Relaxed crystal structures

YPbH (P-6m2), relaxed in r2SCAN:
{"group": "P-6m2", "cell": {"a": 3.683, "c": 5.153}, "sites": [["Y", "1a", 0, 0, 0], ["Pb", "1d", "1/3", "2/3", 0.5], ["H", "1e", "2/3", "1/3", 0]]}

YPt3H (Pm-3m), relaxed in r2SCAN:
{"group": "Pm-3m", "cell": {"a": 4.153}, "sites": [["Y", "1a", 0, 0, 0], ["Pt", "3c", 0, 0.5, 0.5], ["H", "1b", 0.5, 0.5, 0.5]]}

YPbH2 (P63/mmc), relaxed in r2SCAN:
{"group": "P6_3/mmc", "cell": {"a": 3.637, "c": 11.575}, "sites": [["Y", "2a", 0, 0, 0], ["Pb", "2c", "1/3", "2/3", 0.25], ["H", "4f", "1/3", "2/3", 0.5357]]}

YBiH2 (P63/mmc), relaxed in r2SCAN:
{"group": "P6_3/mmc", "cell": {"a": 3.616, "c": 11.922}, "sites": [["Y", "2a", 0, 0, 0], ["Bi", "2c", "1/3", "2/3", 0.25], ["H", "4f", "1/3", "2/3", 0.5356]]}

YPt3H3 (P63/mmc), relaxed in r2SCAN:
{"group": "P6_3/mmc", "cell": {"a": 6.148, "c": 5.216}, "sites": [["Y", "2c", "1/3", "2/3", 0.25], ["Pt", "6h", 0.812, 0.624, 0.25], ["H", "6h", 0.115, 0.23, 0.25]]}

YPt3H3 (P63/mmc), relaxed in r2SCAN:
{"group": "P6_3/mmc", "cell": {"a": 6.282, "c": 4.715}, "sites": [["Y", "2c", "1/3", "2/3", 0.25], ["Pt", "6h", 0.8543, 0.7086, 0.25], ["H", "6h", 0.5537, 0.1074, 0.25]]}

YPt3H4 (P63/mmc), relaxed in r2SCAN:
{"group": "P6_3/mmc", "cell": {"a": 6.422, "c": 4.733}, "sites": [["Y", "2c", "1/3", "2/3", 0.25], ["Pt", "6h", 0.8497, 0.6994, 0.25], ["H", "6h", 0.5542, 0.1084, 0.25], ["H", "2a", 0, 0, 0]]}

YPt3H (R3m), relaxed in PBEsol:
{"group": "R3m", "cell": {"a": 5.877, "c": 7.138}, "sites": [["Y", "3a", 0, 0, 0], ["Pt", "9b", 0.1747, 0.8253, 0.3308], ["H", "3a", 0, 0, 0.336]]}

YIrH3 (Pm-3m), relaxed in PBEsol:
{"group": "Pm-3m", "cell": {"a": 3.65}, "sites": [["Y", "1a", 0, 0, 0], ["Ir", "1b", 0.5, 0.5, 0.5], ["H", "3c", 0, 0.5, 0.5]]}

YPtH3 (Pm-3m), relaxed in PBEsol:
{"group": "Pm-3m", "cell": {"a": 3.689}, "sites": [["Y", "1a", 0, 0, 0], ["Pt", "1b", 0.5, 0.5, 0.5], ["H", "3c", 0, 0.5, 0.5]]}
